Relaxed crystal structures

Ti2NiBe (Pmmn), relaxed in r2SCAN:
{"group": "Pmmn", "origin": 2, "cell": {"a": 4.125, "b": 5.706, "c": 4.46}, "sites": [["Ti", "4e", 0.25, 0.5059, 0.2141], ["Ni", "2a", 0.25, 0.25, 0.6555], ["Be", "2b", 0.25, 0.75, 0.6829]]}

Ti2VAl (Fm-3m), no spin, relaxed in r2SCAN:
{"group": "Fm-3m", "cell": {"a": 6.295}, "sites": [["Ti", "8c", 0.25, 0.25, 0.25], ["Al", "4a", 0, 0, 0], ["V", "4b", 0.5, 0.5, 0.5]]}

Ti9Mo3Al4 (Pm-3m), relaxed in r2SCAN:
{"group": "Pm-3m", "cell": {"a": 6.369}, "sites": [["Ti", "1a", 0, 0, 0], ["Mo", "3c", 0, 0.5, 0.5], ["Al", "1b", 0.5, 0.5, 0.5], ["Al", "3d", 0.5, 0, 0], ["Ti", "8g", 0.2544, 0.2544, 0.2544]]}

Ti3Ni2Al (Fd-3m), relaxed in r2SCAN:
{"group": "Fd-3m", "origin": 2, "cell": {"a": 11.104}, "sites": [["Ti", "48f", 0.318, 0.125, 0.125], ["Ni", "32e", 0.2875, 0.2875, 0.2875], ["Al", "16d", 0.5, 0.5, 0.5]]}

Ti3MoAl2 (P4/mmm), relaxed in r2SCAN:
{"group": "P4/mmm", "cell": {"a": 3.222, "c": 9.289}, "sites": [["Mo", "1a", 0, 0, 0], ["Ti", "2h", 0.5, 0.5, 0.1546], ["Al", "2g", 0, 0, 0.3249], ["Ti", "1d", 0.5, 0.5, 0.5]]}

Ti4MoAl (P3m1), relaxed in PBEsol:
{"group": "P3m1", "cell": {"a": 4.48, "c": 5.438}, "sites": [["Ti", "1a", 0, 0, 0], ["Mo", "1a", 0, 0, 0.4886], ["Ti", "1b", "1/3", "2/3", 0.2956], ["Al", "1b", "1/3", "2/3", 0.7968], ["Ti", "1c", "2/3", "1/3", 0.575], ["Ti", "1c", "2/3", "1/3", 0.0787]]}

Ti4NbMoAl2 (Amm2), relaxed in r2SCAN:
{"group": "Amm2", "cell": {"a": 4.6, "b": 6.053, "c": 9.376}, "sites": [["Ti", "4d", 0, 0.2453, 0.11], ["Nb", "2a", 0, 0, 0.3682], ["Al", "2a", 0, 0, 0.8498], ["Ti", "4e", 0.5, 0.2444, 0.9046], ["Mo", "2b", 0.5, 0, 0.6412], ["Al", "2b", 0.5, 0, 0.1642]]}

TiV2Si (P42/mmc), relaxed in PBEsol:
{"group": "P4_2/mmc", "cell": {"a": 4.786, "c": 4.651}, "sites": [["Ti", "2e", 0, 0, 0.25], ["Si", "2c", 0, 0.5, 0], ["V", "4k", 0.2625, 0.5, 0.5]]}

ScTi3Mo2Al2 (P-4m2), relaxed in PBEsol:
{"group": "P-4m2", "cell": {"a": 4.492, "c": 6.395}, "sites": [["Sc", "1a", 0, 0, 0], ["Ti", "1b", 0.5, 0.5, 0], ["Ti", "1c", 0.5, 0.5, 0.5], ["Ti", "1d", 0, 0, 0.5], ["Mo", "2g", 0, 0.5, 0.2613], ["Al", "2g", 0, 0.5, 0.7404]]}

Ti3Cu2Al (Fd-3m), relaxed in r2SCAN:
{"group": "Fd-3m", "origin": 2, "cell": {"a": 11.292}, "sites": [["Ti", "48f", 0.3154, 0.125, 0.125], ["Cu", "32e", 0.2907, 0.2907, 0.2907], ["Al", "16d", 0.5, 0.5, 0.5]]}

Ti8VMo3Al4 (Pmm2), relaxed in r2SCAN:
{"group": "Pmm2", "cell": {"a": 4.532, "b": 6.11, "c": 9.218}, "sites": [["Ti", "2g", 0, 0.2545, 0.107], ["Ti", "2g", 0, 0.2509, 0.6134], ["Ti", "2h", 0.5, 0.2511, 0.8907], ["Ti", "2h", 0.5, 0.2514, 0.3934], ["V", "1a", 0, 0, 0.364], ["Mo", "1b", 0, 0.5, 0.8663], ["Mo", "1c", 0.5, 0, 0.6319], ["Mo", "1d", 0.5, 0.5, 0.1361], ["Al", "1a", 0, 0, 0.852], ["Al", "1b", 0, 0.5, 0.3519], ["Al", "1c", 0.5, 0, 0.15], ["Al", "1d", 0.5, 0.5, 0.6505]]}

Ti9Mo3Al4 (Pmm2), relaxed in r2SCAN:
{"group": "Pmm2", "cell": {"a": 4.554, "b": 6.11, "c": 9.283}, "sites": [["Ti", "2g", 0, 0.2543, 0.104], ["Ti", "2g", 0, 0.254, 0.6156], ["Ti", "2h", 0.5, 0.2497, 0.8926], ["Ti", "2h", 0.5, 0.2567, 0.3972], ["Ti", "1a", 0, 0, 0.3634], ["Mo", "1b", 0, 0.5, 0.8675], ["Mo", "1c", 0.5, 0, 0.634], ["Mo", "1d", 0.5, 0.5, 0.1365], ["Al", "1a", 0, 0, 0.8508], ["Al", "1b", 0, 0.5, 0.3502], ["Al", "1c", 0.5, 0, 0.153], ["Al", "1d", 0.5, 0.5, 0.6547]]}

Ti9Mo3Al4 (P4/mmm), relaxed in r2SCAN:
{"group": "P4/mmm", "cell": {"a": 8.761, "c": 3.366}, "sites": [["Ti", "1a", 0, 0, 0], ["Mo", "1c", 0.5, 0.5, 0], ["Mo", "2f", 0, 0.5, 0], ["Al", "4j", 0.2506, 0.2506, 0], ["Ti", "4m", 0.2634, 0, 0.5], ["Ti", "4o", 0.2543, 0.5, 0.5]]}
